Orthorhombic YLu3Sc4In4O2 from first principles

This crystal was built from Y2Sc2In2O (I4/mmm; itself a constructed crystal) by replacing 75% of the Y by Lu in an ordered pattern.

r2SCAN: meta-GGA DFT (VASP), gave the structure
PBEsol: plane-wave DFT (VASP), relaxed for itself
SevenNet-0: machine-learned potential, relaxed for itself

Computing times, on virtual CPUs of a shared AMD EPYC server
Method | k-points | One run
r2SCAN (VASP) | 5×6×6 | 5.8 min on 16 CPUs
PBEsol (VASP) | 5×6×6 | 3.3 min on 16 CPUs
SevenNet-0 | n/a | under 1 s on 1 CPU
One run is the wall time to compute the 14-atom cell from scratch, at fixed geometry with those k-points, plus any analysis of its bands, orbitals and charges, which differs between methods.

The density of states is a broadened average over interpolated bands, and can be 20% or more from the value at the Fermi level itself.

The crystal is orthorhombic, Amm2 (No. 38), with a = 6.228 Å, b = 6.226 Å, c = 15.776 Å. Its sites are O 2a (0, 0, 0.9979), 2b (1/2, 0, 0.4999); Sc 8f (0.250, 0.250, 0.4997); Lu 2a (0, 0, 0.8366), 2b (1/2, 0, 0.3361), 2b (1/2, 0, 0.6640); Y 2a (0, 0, 0.1658); In 2a (0, 0, 0.6359), 2b (1/2, 0, 0.1356), 2b (1/2, 0, 0.8638), 2a (0, 0, 0.3657).

Property | Method and value
Formation energy (eV/atom) | r2SCAN gives −1.333, PBEsol gives −1.223, SevenNet-0 gives −1.193
Volume per atom (Å³) | r2SCAN gives 21.85, PBEsol gives 21.14, SevenNet-0 gives 22.51
Bulk modulus (GPa) | SevenNet-0 gives 73
Density of states within 0.4 eV of E_F (states/eV per atom) | r2SCAN gives 0.43, PBEsol gives 0.54

It has no band gap in r2SCAN, and the states at the Fermi level are mainly Sc d and Lu d.

At 0 K, SevenNet-0 finds no imaginary vibration in a supercell of 56 atoms.